Relaxed structures from a DFT study of interstitial N next to interstitial O in Si (Fd-3m)

They can include metastable forms and reference structures, such as a clean host or a free molecule. Learned potentials proposed many of the starting structures, and made any amorphous part.

A periodic cell (NOSi256, charge -1), relaxed in DD-r2SCAN (8.5% exact exchange):
258
Lattice="-10.8755 10.8755 10.8755 10.8755 -10.8755 10.8755 10.8755 10.8755 -10.8755" pbc="T T T"
Si 10.87 10.875 -10.862
Si 12.23 9.513 -6.81
Si 8.136 8.149 -5.461
Si 13.594 8.149 -5.462
Si 10.866 10.879 -5.461
Si 9.517 4.077 -4.078
Si 6.793 6.792 -4.081
Si 12.237 6.765 -4.126
Si 4.083 9.515 -4.077
Si 9.495 9.513 -4.121
Si 6.797 12.24 -4.09
Si 4.079 4.104 -4.022
Si 13.595 5.396 -2.771
Si 10.845 8.115 -2.81
Si 5.445 2.733 -2.679
Si 10.879 2.719 -2.715
Si 16.296 2.723 -2.694
Si 8.156 5.439 -2.716
Si 2.723 5.461 -2.676
Si 5.444 8.158 -2.714
Si 2.72 10.877 -2.719
Si 8.157 10.875 -2.739
Si 5.444 13.604 -2.728
Si 2.725 16.279 -2.674
Si 12.216 9.444 -1.491
Si 12.239 4.083 -1.363
Si 14.983 6.723 -1.443
Si 9.52 6.804 -1.37
Si 6.811 9.519 -1.361
Si 4.084 12.239 -1.367
Si 4.079 1.361 -1.34
Si 9.542 1.36 -1.334
Si 14.938 1.36 -1.347
Si 20.38 1.364 -1.335
Si 1.355 4.089 -1.335
Si 6.804 4.092 -1.337
Si 4.085 6.818 -1.334
Si 1.358 9.531 -1.347
Si 1.359 14.928 -1.334
Si 1.357 20.39 -1.34
Si 13.571 8.055 -0.178
Si 10.895 10.793 -0.111
Si 5.446 -0.004 0.008
Si 10.897 -0.002 0.015
Si 16.298 0.001 0.013
Si 2.719 2.724 0.013
Si 8.17 2.726 0.009
Si 13.594 2.731 0.008
Si -0.012 5.447 0.012
Si 5.448 5.455 0.018
Si 10.885 5.455 -0.003
Si 2.717 8.171 0.013
Si 8.179 8.172 0.009
Si 5.445 10.88 -0.008
Si 2.72 13.573 0.015
Si -0.008 16.3 0.009
Si 2.723 19.023 0.008
Si 12.257 6.818 1.347
Si 20.381 -1.363 1.364
Si 1.353 1.366 1.367
Si 6.806 1.362 1.36
Si 12.249 1.365 1.369
Si 17.66 1.367 1.365
Si 4.082 4.088 1.364
Si 9.53 4.091 1.359
Si 14.955 4.099 1.359
Si 1.351 6.809 1.365
Si 6.815 6.813 1.367
Si 4.085 9.527 1.358
Si 9.557 9.531 1.364
Si 1.354 12.221 1.369
Si 6.81 12.231 1.355
Si 4.086 14.941 1.36
Si 1.356 17.663 1.36
Si 2.721 -0.003 2.712
Si 8.169 -0.002 2.712
Si 13.604 0.001 2.723
Si 19.021 0.002 2.717
Si -0.018 2.736 2.709
Si 5.446 2.726 2.715
Si 10.889 2.73 2.717
Si 16.307 2.735 2.721
Si 2.716 5.449 2.717
Si 8.178 5.454 2.724
Si 13.598 5.456 2.723
Si -0.017 8.163 2.721
Si 5.448 8.172 2.717
Si 10.919 8.186 2.737
Si 2.718 10.865 2.723
Si 8.175 10.886 2.722
Si -0.012 13.58 2.717
Si 5.446 13.583 2.718
Si 2.72 16.301 2.712
Si -0.008 19.023 2.715
Si 9.523 -4.079 4.081
Si 6.805 -1.362 4.065
Si 12.251 -1.366 4.073
Si 17.655 -1.363 4.065
Si -1.371 1.371 4.068
Si 4.08 1.364 4.065
Si 9.536 1.361 4.062
Si 14.956 1.367 4.08
Si 1.348 4.09 4.068
Si 6.81 4.089 4.068
Si 12.24 4.093 4.081
Si -1.391 6.806 4.068
Si 4.081 6.814 4.065
Si 9.545 6.815 4.081
Si 1.351 9.514 4.08
Si 6.814 9.521 4.08
Si -1.374 12.229 4.081
Si 4.084 12.218 4.073
Si 1.358 14.934 4.062
Si 6.797 14.947 4.081
Si -1.371 17.659 4.068
Si 4.08 17.664 4.065
Si 9.439 12.246 4.173
Si 12.171 9.483 4.257
Si 8.162 -2.718 5.425
Si 13.598 -2.726 5.444
Si 5.445 0 5.413
Si 10.899 0.001 5.419
Si 16.311 0.002 5.435
Si -2.732 2.736 5.422
Si 2.715 2.727 5.414
Si 8.179 2.723 5.412
Si 13.598 2.729 5.44
Si -0.017 5.45 5.422
Si 5.445 5.458 5.414
Si -2.762 8.177 5.406
Si 2.716 8.159 5.435
Si 8.171 8.163 5.446
Si -0.011 10.871 5.44
Si 5.445 10.872 5.444
Si 2.717 13.571 5.419
Si -5.445 16.299 5.446
Si -0.005 16.29 5.412
Si 5.436 16.307 5.425
Si 10.858 -5.387 5.503
Si 10.883 5.442 5.455
Si 13.544 8.114 5.548
Si -5.395 10.926 5.548
Si 10.817 10.896 5.517
Si -2.723 13.586 5.455
Si 8.105 13.612 5.504
Si 6.829 1.356 6.75
Si 9.506 -6.787 6.832
Si 6.807 -4.089 6.776
Si 12.241 -4.051 6.842
Si 4.09 -1.371 6.762
Si 9.548 -1.362 6.766
Si 1.362 1.357 6.767
Si 12.24 1.363 6.795
Si -1.363 4.081 6.784
Si 4.081 4.099 6.754
Si 9.517 4.077 6.798
Si 14.96 4.099 6.788
Si -4.088 6.806 6.789
Si 1.353 6.797 6.786
Si 6.802 6.8 6.794
Si -6.801 9.519 6.824
Si -1.381 9.509 6.788
Si 4.078 9.511 6.799
Si 1.355 12.229 6.795
Si 6.769 12.229 6.842
Si 4.081 14.921 6.766
Si 12.22 6.752 6.885
Si 9.49 9.515 6.854
Si -4.034 12.25 6.885
Si 5.45 -2.731 8.121
Si 2.729 -0.011 8.107
Si 8.198 -0.001 8.104
Si 0.004 2.715 8.129
Si 5.479 2.749 8.065
Si -2.721 5.439 8.145
Si 2.718 5.437 8.137
Si -0.01 8.15 8.147
Si 10.866 -8.148 8.189
Si 8.147 -5.429 8.178
Si 10.87 -2.702 8.181
Si 10.875 2.715 8.16
Si 8.155 5.438 8.159
Si 5.436 8.15 8.161
Si 10.86 8.149 8.197
Si -5.437 8.156 8.17
Si -8.159 10.877 8.18
Si -2.685 10.869 8.202
Si 2.717 10.874 8.157
Si 8.133 10.871 8.199
Si 6.871 -1.389 9.433
Si 4.15 1.378 9.385
Si 6.783 -6.784 9.537
Si 9.502 -4.064 9.537
Si -1.341 1.345 9.487
Si 9.511 1.355 9.512
Si -4.057 4.068 9.517
Si 1.373 4.059 9.487
Si 6.79 4.074 9.506
Si -6.785 6.786 9.533
Si -1.349 6.775 9.517
Si 4.074 6.783 9.515
Si 9.502 6.79 9.538
Si -4.067 9.504 9.533
Si 1.354 9.51 9.508
Si 6.776 9.509 9.542
Si 5.539 0.023 10.698
Si 2.801 2.699 10.764
Si 8.146 -8.146 10.887
Si 5.452 -5.406 10.898
Si 8.124 -2.733 10.898
Si 10.863 -0.001 10.884
Si -2.688 2.698 10.873
Si 8.138 2.709 10.873
Si -5.419 5.422 10.882
Si 0.02 5.406 10.873
Si 5.422 5.414 10.884
Si -2.703 8.138 10.882
Si 2.714 8.149 10.867
Si 8.139 8.145 10.894
Si 4.026 -1.308 11.818
Si 1.741 0.977 11.932
Si 9.484 -6.766 12.247
Si 9.494 -1.361 12.234
Si 6.776 1.337 12.223
Si 4.063 4.037 12.239
Si 9.502 4.064 12.235
Si -4.047 6.765 12.245
Si 1.363 6.784 12.231
Si 6.781 6.779 12.242
Si -6.787 9.505 12.238
Si -1.347 9.508 12.235
Si 4.067 9.509 12.234
Si 6.667 -3.949 12.31
Si -1.294 4.012 12.251
N 2.89 -0.172 12.489
O 1.081 1.635 13.271
Si 8.098 -5.38 13.564
Si 5.12 -2.402 13.623
Si 8.138 -0.004 13.598
Si 5.408 2.674 13.612
Si -2.676 5.395 13.599
Si 2.708 5.419 13.597
Si 8.14 5.416 13.6
Si -5.419 8.138 13.587
Si 0.011 8.148 13.594
Si 5.421 8.145 13.592
Si -0.018 2.736 13.805
Si 3.187 -0.468 14.194
Si 6.787 -6.766 14.943
Si 4.021 -4.008 14.96
Si 6.727 -1.302 14.96
Si 6.779 4.049 14.957
Si 1.348 4.155 15.048
Si 4.073 6.78 14.956
Si 4.111 1.423 15.132
Si 5.417 -5.395 16.282
Si 2.698 2.777 16.392
Si 1.347 1.372 17.714

A periodic cell (NOSi256, charge +1), relaxed in r2SCAN:
258
Lattice="-10.8885 10.8885 10.8885 10.8885 -10.8885 10.8885 10.8885 10.8885 -10.8885" pbc="T T T"
Si 10.883 10.886 -10.871
Si 12.247 9.522 -6.82
Si 9.516 12.258 -6.816
Si 8.154 8.158 -5.464
Si 13.613 8.156 -5.47
Si 10.882 10.888 -5.469
Si 5.442 5.441 -5.433
Si 6.807 6.807 -4.082
Si 12.251 6.775 -4.131
Si 4.084 9.529 -4.082
Si 9.515 9.523 -4.121
Si 6.792 12.256 -4.107
Si 4.087 14.984 -4.082
Si 4.106 4.138 -3.993
Si 13.605 5.413 -2.768
Si 10.868 8.124 -2.799
Si 8.148 10.882 -2.765
Si 5.457 2.727 -2.682
Si 10.886 2.721 -2.722
Si 16.315 2.725 -2.704
Si 8.166 5.443 -2.721
Si 2.719 5.48 -2.667
Si 5.446 8.169 -2.72
Si 2.724 10.891 -2.722
Si 5.454 13.615 -2.724
Si 2.727 16.321 -2.699
Si 12.249 9.459 -1.476
Si 9.536 1.362 -1.351
Si 14.958 1.36 -1.351
Si 12.249 4.087 -1.367
Si 9.531 6.808 -1.371
Si 14.985 6.755 -1.433
Si 1.362 9.541 -1.351
Si 6.811 9.534 -1.368
Si 9.512 12.249 -1.431
Si 4.088 12.254 -1.366
Si 1.36 14.962 -1.351
Si 4.09 1.362 -1.332
Si 20.403 1.362 -1.329
Si 1.359 4.096 -1.329
Si 6.818 4.091 -1.339
Si 17.687 4.087 -1.35
Si 4.091 6.832 -1.33
Si 1.359 20.409 -1.332
Si 10.838 10.804 -0.154
Si 13.604 8.092 -0.114
Si 5.456 -0.008 0.014
Si 10.895 -0.003 0.003
Si 16.313 0.001 0.016
Si 2.724 2.727 0.018
Si 8.179 2.726 0.011
Si 13.603 2.728 0.001
Si 19.041 2.73 0.017
Si -0.009 5.457 0.017
Si 5.453 5.456 0.012
Si 10.892 5.455 -0.003
Si 16.321 5.453 -0.003
Si 2.721 8.185 0.016
Si 8.177 8.176 -0.005
Si 5.449 10.891 -0.006
Si 2.725 13.603 0.003
Si -0.004 16.319 0.011
Si 2.729 19.043 0.014
Si 14.958 -1.367 1.365
Si 20.406 -1.367 1.368
Si 1.355 1.366 1.37
Si 6.816 1.362 1.365
Si 12.252 1.362 1.361
Si 17.68 1.365 1.369
Si 4.088 4.093 1.368
Si 9.54 4.092 1.363
Si 14.963 4.092 1.36
Si 1.357 6.819 1.369
Si 6.818 6.818 1.364
Si 12.264 6.818 1.351
Si 4.089 9.54 1.365
Si 9.544 9.537 1.363
Si 1.359 12.247 1.361
Si 6.814 12.244 1.36
Si 4.09 14.961 1.361
Si 1.36 17.683 1.365
Si 2.728 -0.007 2.716
Si 8.179 -0.003 2.717
Si 13.608 0 2.721
Si 19.044 0 2.721
Si -0.018 2.74 2.717
Si 5.453 2.727 2.718
Si 10.901 2.729 2.719
Si 16.32 2.731 2.723
Si 2.722 5.455 2.721
Si 8.18 5.457 2.72
Si 13.607 5.455 2.724
Si -0.01 8.178 2.723
Si 5.451 8.177 2.72
Si 10.907 8.185 2.723
Si 2.721 10.891 2.721
Si 8.173 10.892 2.728
Si -0.008 13.598 2.719
Si 5.451 13.601 2.722
Si 2.725 16.319 2.717
Si -0.006 19.045 2.718
Si 14.971 -4.091 4.091
Si 6.817 -1.369 4.07
Si 12.258 -1.365 4.08
Si 17.681 -1.364 4.074
Si 4.088 1.362 4.069
Si 9.545 1.361 4.07
Si 14.963 1.365 4.08
Si 1.352 4.094 4.072
Si 6.817 4.093 4.072
Si 12.254 4.09 4.088
Si -1.385 6.824 4.075
Si 4.086 6.818 4.074
Si 9.54 6.817 4.087
Si 1.356 9.536 4.08
Si 6.812 9.528 4.091
Si -1.368 12.244 4.088
Si 4.087 12.24 4.08
Si 1.36 14.954 4.07
Si 6.814 14.958 4.081
Si -1.371 17.681 4.072
Si 4.091 17.681 4.07
Si 9.461 12.22 4.192
Si 12.138 9.489 4.264
Si 8.174 -2.728 5.431
Si 5.454 -0.003 5.418
Si 10.905 0.002 5.432
Si 16.321 0 5.433
Si -2.736 2.735 5.426
Si 2.722 2.728 5.419
Si 8.189 2.73 5.418
Si 13.614 2.728 5.45
Si -0.013 5.458 5.426
Si 5.452 5.456 5.425
Si -2.752 8.181 5.435
Si 2.722 8.177 5.433
Si -0.007 10.885 5.45
Si 2.72 13.594 5.432
Si -0.008 16.31 5.418
Si 5.45 16.324 5.431
Si 10.874 -5.405 5.504
Si 13.611 -2.724 5.451
Si 10.895 5.45 5.451
Si 8.169 8.167 5.455
Si 13.61 8.155 5.511
Si -5.434 10.888 5.511
Si 5.445 10.887 5.451
Si -2.728 13.604 5.451
Si 8.126 13.624 5.504
Si 10.812 10.889 5.588
Si 9.521 -6.8 6.838
Si 6.815 -4.093 6.787
Si 12.256 -4.059 6.844
Si 4.095 -1.373 6.768
Si 9.55 -1.365 6.78
Si 1.363 1.359 6.77
Si 6.835 1.359 6.758
Si 12.252 1.364 6.806
Si -1.37 4.091 6.782
Si 4.087 4.094 6.768
Si 9.529 4.085 6.804
Si -4.088 6.81 6.808
Si 1.354 6.818 6.781
Si 6.803 6.803 6.806
Si 12.242 6.79 6.845
Si -1.374 9.523 6.806
Si 4.081 9.525 6.807
Si 1.358 12.246 6.806
Si 6.78 12.242 6.844
Si -4.068 12.256 6.845
Si 4.087 14.948 6.78
Si -1.364 14.969 6.804
Si -6.807 9.529 6.853
Si 9.472 9.504 6.895
Si 5.453 -2.731 8.132
Si 2.731 -0.009 8.113
Si 8.197 0.005 8.121
Si 0 2.722 8.12
Si 5.486 2.742 8.089
Si 2.728 5.462 8.124
Si 10.874 -8.152 8.214
Si 8.158 -5.436 8.182
Si 10.884 -2.705 8.185
Si 10.889 2.723 8.167
Si -2.719 5.441 8.162
Si 8.167 5.444 8.167
Si -5.437 8.159 8.19
Si -0.005 8.156 8.165
Si 5.441 8.164 8.169
Si 10.883 8.153 8.206
Si -8.167 10.889 8.209
Si -2.711 10.883 8.189
Si 2.719 10.886 8.167
Si 8.13 10.89 8.222
Si 4.151 1.361 9.413
Si 9.523 -4.077 9.539
Si 6.855 -1.375 9.456
Si 9.523 1.361 9.521
Si -4.059 4.072 9.535
Si 1.361 4.098 9.457
Si 6.802 4.079 9.517
Si -6.795 6.793 9.546
Si -1.351 6.78 9.535
Si 4.076 6.799 9.52
Si 9.519 6.792 9.549
Si -4.072 9.516 9.546
Si 1.356 9.522 9.523
Si 6.778 9.519 9.559
Si 2.806 2.772 10.734
Si 5.518 0.006 10.775
Si 8.157 -2.711 10.886
Si 10.882 0.007 10.89
Si -2.69 2.691 10.889
Si 8.155 2.718 10.885
Si -5.425 5.426 10.896
Si 0.031 5.411 10.889
Si 5.434 5.433 10.883
Si -2.704 8.146 10.896
Si 2.719 8.161 10.883
Si 8.154 8.157 10.901
Si 1.72 1.001 11.746
Si 4.026 -1.304 11.991
Si 6.729 -4.008 12.246
Si 9.518 -1.353 12.249
Si 6.792 1.346 12.24
Si 1.366 6.796 12.248
Si -1.351 9.52 12.249
Si 9.495 -6.773 12.258
Si -1.236 3.958 12.259
Si 4.073 4.066 12.251
Si 9.518 4.07 12.252
Si -4.031 6.753 12.256
Si 6.792 6.792 12.252
Si -6.786 9.508 12.256
N 2.836 -0.115 12.487
O 1.247 1.474 13.377
Si 8.114 -5.392 13.601
Si 5.318 -2.597 13.578
Si 8.155 0.003 13.612
Si 5.425 2.703 13.611
Si -2.644 5.366 13.614
Si 2.718 5.437 13.616
Si 8.153 5.43 13.609
Si -5.411 8.132 13.605
Si 0.009 8.159 13.61
Si 5.433 8.159 13.608
Si 0.037 2.684 13.873
Si 2.435 0.286 14.108
Si 6.785 -6.782 14.964
Si 4.056 -4.042 14.964
Si 6.764 -1.335 14.964
Si 6.793 4.07 14.975
Si -1.348 6.796 14.97
Si 1.39 4.149 15.081
Si 4.121 1.472 15.153
Si 5.429 -5.415 16.324
Si 2.721 2.798 16.476
Si 1.349 1.372 17.764

A periodic cell (NOSi256, charge -1), relaxed in r2SCAN:
258
Lattice="-10.8885 10.8885 10.8885 10.8885 -10.8885 10.8885 10.8885 10.8885 -10.8885" pbc="T T T"
Si 10.883 10.888 -10.875
Si 12.245 9.525 -6.818
Si 8.146 8.159 -5.467
Si 13.61 8.159 -5.469
Si 10.879 10.892 -5.468
Si 9.528 4.082 -4.083
Si 6.802 6.8 -4.086
Si 12.252 6.773 -4.13
Si 4.087 9.527 -4.082
Si 9.506 9.524 -4.126
Si 6.804 12.255 -4.095
Si 4.084 4.108 -4.027
Si 13.611 5.403 -2.775
Si 10.859 8.125 -2.813
Si 5.452 2.736 -2.682
Si 10.892 2.722 -2.719
Si 16.315 2.726 -2.697
Si 8.166 5.445 -2.72
Si 2.726 5.467 -2.679
Si 5.451 8.168 -2.717
Si 2.723 10.89 -2.722
Si 8.167 10.889 -2.742
Si 5.45 13.62 -2.731
Si 2.728 16.298 -2.677
Si 12.231 9.456 -1.492
Si 12.253 4.088 -1.365
Si 15 6.732 -1.445
Si 9.531 6.812 -1.371
Si 6.819 9.531 -1.362
Si 4.089 12.254 -1.369
Si 4.084 1.363 -1.341
Si 9.553 1.361 -1.335
Si 14.956 1.362 -1.349
Si 20.404 1.365 -1.337
Si 1.356 4.094 -1.337
Si 6.812 4.097 -1.339
Si 4.09 6.826 -1.336
Si 1.36 9.542 -1.349
Si 1.36 14.946 -1.335
Si 1.359 20.414 -1.341
Si 13.588 8.065 -0.177
Si 10.907 10.807 -0.112
Si 5.452 -0.004 0.008
Si 10.91 -0.001 0.015
Si 16.318 0.001 0.013
Si 2.722 2.727 0.013
Si 8.179 2.729 0.009
Si 13.61 2.734 0.008
Si -0.012 5.454 0.012
Si 5.455 5.461 0.018
Si 10.898 5.462 -0.003
Si 2.721 8.181 0.013
Si 8.189 8.182 0.009
Si 5.452 10.893 -0.008
Si 2.723 13.589 0.015
Si -0.008 16.319 0.009
Si 2.726 19.046 0.008
Si 12.271 6.825 1.349
Si 20.405 -1.365 1.366
Si 1.354 1.367 1.368
Si 6.814 1.364 1.362
Si 12.263 1.366 1.37
Si 17.681 1.368 1.366
Si 4.086 4.093 1.366
Si 9.541 4.096 1.361
Si 14.972 4.104 1.361
Si 1.353 6.817 1.366
Si 6.823 6.821 1.368
Si 4.09 9.538 1.36
Si 9.568 9.543 1.365
Si 1.356 12.235 1.37
Si 6.818 12.246 1.357
Si 4.09 14.959 1.361
Si 1.358 17.684 1.362
Si 2.724 -0.003 2.715
Si 8.178 -0.002 2.715
Si 13.62 0.001 2.726
Si 19.043 0.002 2.72
Si -0.018 2.74 2.712
Si 5.452 2.729 2.718
Si 10.902 2.733 2.72
Si 16.326 2.738 2.724
Si 2.719 5.455 2.72
Si 8.187 5.461 2.727
Si 13.614 5.462 2.727
Si -0.017 8.173 2.724
Si 5.455 8.182 2.72
Si 10.931 8.195 2.739
Si 2.721 10.879 2.726
Si 8.185 10.899 2.725
Si -0.012 13.596 2.72
Si 5.453 13.599 2.721
Si 2.723 16.32 2.715
Si -0.008 19.046 2.718
Si 9.534 -4.084 4.085
Si 6.813 -1.364 4.069
Si 12.266 -1.368 4.078
Si 17.676 -1.364 4.07
Si -1.373 1.372 4.072
Si 4.085 1.365 4.07
Si 9.547 1.362 4.067
Si 14.973 1.369 4.085
Si 1.349 4.095 4.072
Si 6.818 4.094 4.073
Si 12.254 4.097 4.087
Si -1.392 6.815 4.073
Si 4.086 6.822 4.07
Si 9.556 6.823 4.086
Si 1.353 9.525 4.085
Si 6.822 9.532 4.085
Si -1.376 12.244 4.087
Si 4.089 12.233 4.078
Si 1.359 14.952 4.067
Si 6.806 14.964 4.085
Si -1.372 17.68 4.073
Si 4.085 17.686 4.069
Si 9.45 12.26 4.178
Si 12.184 9.492 4.262
Si 8.172 -2.722 5.431
Si 5.451 0 5.42
Si 10.912 0.001 5.425
Si 16.33 0.002 5.441
Si -2.735 2.739 5.429
Si 2.718 2.731 5.42
Si 8.189 2.726 5.419
Si 13.614 2.732 5.447
Si -0.017 5.457 5.429
Si 5.451 5.464 5.421
Si -2.765 8.187 5.413
Si 2.72 8.169 5.441
Si -0.011 10.884 5.447
Si 2.72 13.587 5.425
Si -0.005 16.31 5.419
Si 5.443 16.326 5.431
Si 10.87 -5.393 5.51
Si 13.614 -2.73 5.451
Si 10.896 5.448 5.462
Si 8.18 8.173 5.452
Si 5.451 10.884 5.451
Si 10.83 10.909 5.523
Si -2.726 13.603 5.462
Si 8.115 13.628 5.51
Si -5.451 16.318 5.452
Si 13.562 8.123 5.554
Si -5.402 10.937 5.554
Si 9.517 -6.796 6.84
Si 6.815 -4.094 6.784
Si 4.095 -1.373 6.77
Si 9.56 -1.364 6.775
Si 1.363 1.358 6.775
Si 6.837 1.358 6.758
Si 12.255 1.365 6.804
Si -1.364 4.086 6.792
Si 4.086 4.104 6.763
Si 9.528 4.082 6.806
Si 14.977 4.103 6.796
Si -4.093 6.814 6.798
Si 1.355 6.806 6.794
Si 6.81 6.808 6.802
Si -6.809 9.53 6.833
Si -1.382 9.521 6.796
Si 4.083 9.523 6.807
Si 1.357 12.244 6.804
Si 4.086 14.939 6.775
Si 12.255 -4.056 6.85
Si 12.235 6.76 6.893
Si 9.502 9.526 6.862
Si 6.777 12.243 6.851
Si -4.038 12.264 6.893
Si 5.456 -2.734 8.13
Si 2.733 -0.011 8.117
Si 8.207 -0.001 8.114
Si 0.004 2.718 8.138
Si 5.485 2.751 8.076
Si 2.721 5.443 8.146
Si 10.879 -8.158 8.199
Si 8.157 -5.435 8.187
Si 10.884 -2.705 8.191
Si 10.888 2.718 8.17
Si -2.724 5.446 8.155
Si 8.165 5.444 8.169
Si -5.444 8.165 8.18
Si -0.01 8.16 8.157
Si 5.442 8.159 8.171
Si 10.874 8.158 8.206
Si -8.168 10.89 8.19
Si -2.688 10.882 8.212
Si 2.72 10.887 8.166
Si 8.143 10.884 8.209
Si 6.878 -1.39 9.444
Si 4.154 1.379 9.397
Si 6.791 -6.792 9.549
Si 9.514 -4.069 9.549
Si -1.343 1.347 9.498
Si 9.523 1.357 9.524
Si -4.062 4.073 9.528
Si 1.375 4.065 9.498
Si 6.798 4.079 9.517
Si -6.794 6.794 9.544
Si -1.351 6.784 9.528
Si 4.079 6.791 9.526
Si 9.513 6.798 9.549
Si -4.072 9.515 9.544
Si 1.356 9.521 9.52
Si 6.784 9.52 9.553
Si 5.545 0.022 10.712
Si 2.803 2.704 10.777
Si 8.156 -8.155 10.9
Si 5.456 -5.413 10.91
Si 8.135 -2.735 10.91
Si 10.876 0 10.896
Si -2.691 2.702 10.885
Si 8.148 2.712 10.886
Si -5.426 5.428 10.895
Si 0.02 5.413 10.885
Si 5.428 5.421 10.897
Si -2.706 8.147 10.895
Si 2.717 8.158 10.88
Si 8.149 8.155 10.906
Si 4.032 -1.311 11.835
Si 1.741 0.981 11.943
Si 9.506 -1.362 12.249
Si 6.785 1.339 12.238
Si 9.514 4.069 12.249
Si 1.365 6.792 12.245
Si -1.349 9.52 12.25
Si 4.072 9.52 12.249
Si 9.495 -6.773 12.262
Si 6.677 -3.955 12.321
Si -1.295 4.017 12.265
Si 4.067 4.042 12.254
Si -4.052 6.773 12.26
Si 6.789 6.787 12.257
Si -6.795 9.517 12.253
N 2.893 -0.171 12.502
O 1.086 1.636 13.291
Si 8.108 -5.386 13.581
Si 5.136 -2.415 13.634
Si 8.148 -0.004 13.615
Si 5.415 2.679 13.628
Si -2.679 5.401 13.615
Si 2.711 5.425 13.614
Si 8.15 5.423 13.616
Si -5.426 8.147 13.604
Si 0.011 8.157 13.61
Si 5.428 8.155 13.608
Si -0.019 2.74 13.822
Si 3.185 -0.463 14.21
Si 6.795 -6.775 14.962
Si 4.026 -4.014 14.978
Si 6.736 -1.305 14.978
Si 6.787 4.054 14.975
Si 4.078 6.788 14.973
Si 1.35 4.16 15.066
Si 4.118 1.426 15.15
Si 5.423 -5.402 16.302
Si 2.701 2.78 16.411
Si 1.348 1.373 17.734
